Relaxed surfaces of Sb5Ga (P3m1)

Miller indices refer to the conventional cell with roughly a = 4.3 Å, c = 33.3 Å. A slab's termination, or an adsorbate's site, needn't be the most stable one. Unless it was free, the lattice is the bulk crystal's, which may come from another functional.

A (01-17) slab (12 Ga and 60 Sb atoms), relaxed in r2SCAN+rVV10 with the first 25 atoms held:
72
Lattice="4.3294 0 0 -2.1647 42.2693 0 0 0 25.9452" pbc="T T F"
Sb 2.165 2.369 11.34
Ga 0 3.879 11.738
Sb 0 11.853 11.799
Sb 0 40.056 11.781
Sb 2.165 42.03 11.812
Ga 2.165 13.297 12.25
Sb 0 35.538 12.171
Sb 2.165 37.512 12.202
Sb 0 31.042 12.544
Sb 2.165 33.015 12.575
Sb 0 26.569 12.898
Sb 2.165 28.545 12.927
Sb 2.165 8.302 13.018
Sb 0 22.123 13.231
Sb 2.165 24.097 13.262
Ga 0 9.748 13.467
Sb 0 17.738 13.515
Sb 2.165 19.664 13.584
Sb 0 4.697 14.279
Sb 0 0.115 14.72
Ga 2.165 6.207 14.677
Sb 2.165 14.181 14.738
Sb 2.165 2.089 14.751
Sb 2.165 37.866 15.11
Sb 0 39.84 15.141
Sb 2.165 3.543 6.921
Sb 0 12.692 7.4
Sb 0 17.398 7.377
Sb 2.165 19.306 7.512
Sb 2.165 14.537 7.715
Ga 0 4.508 8.076
Sb 2.165 9.46 8.6
Ga 2.165 1.644 8.774
Sb 0 0.056 8.897
Sb 0 39.562 8.928
Sb 2.165 37.678 9.219
Ga 0 10.813 9.315
Sb 0 34.993 9.306
Sb 2.165 33.119 9.623
Sb 0 30.47 9.669
Sb 2.165 28.608 9.855
Sb 0 26.047 9.963
Sb 0 6.045 10.231
Sb 2.165 24.188 10.208
Sb 0 21.679 10.313
Ga 2.165 7.585 10.412
Sb 0 17.238 10.362
Sb 2.165 19.742 10.381
Sb 2.165 15.308 10.464
Ga 0 15.7 15.3
Sb 0 35.287 15.473
Sb 0 30.825 15.73
Sb 2.165 33.375 15.744
Sb 2.165 28.936 15.91
Sb 0 26.417 16.006
Sb 0 10.63 16.06
Ga 2.165 12.023 16.119
Sb 2.165 24.542 16.176
Sb 2.165 20.289 16.452
Sb 0 22.109 16.728
Ga 0 8.21 16.986
Sb 0 4.29 17.181
Sb 2.165 6.853 17.354
Ga 2.165 17.842 17.425
Sb 2.165 2.447 17.595
Sb 2.165 42.205 17.698
Sb 0 16.43 17.88
Sb 0 40.331 17.959
Sb 2.165 37.733 18.153
Sb 0 35.873 18.313
Sb 0 31.189 18.63
Sb 2.165 33.087 18.681
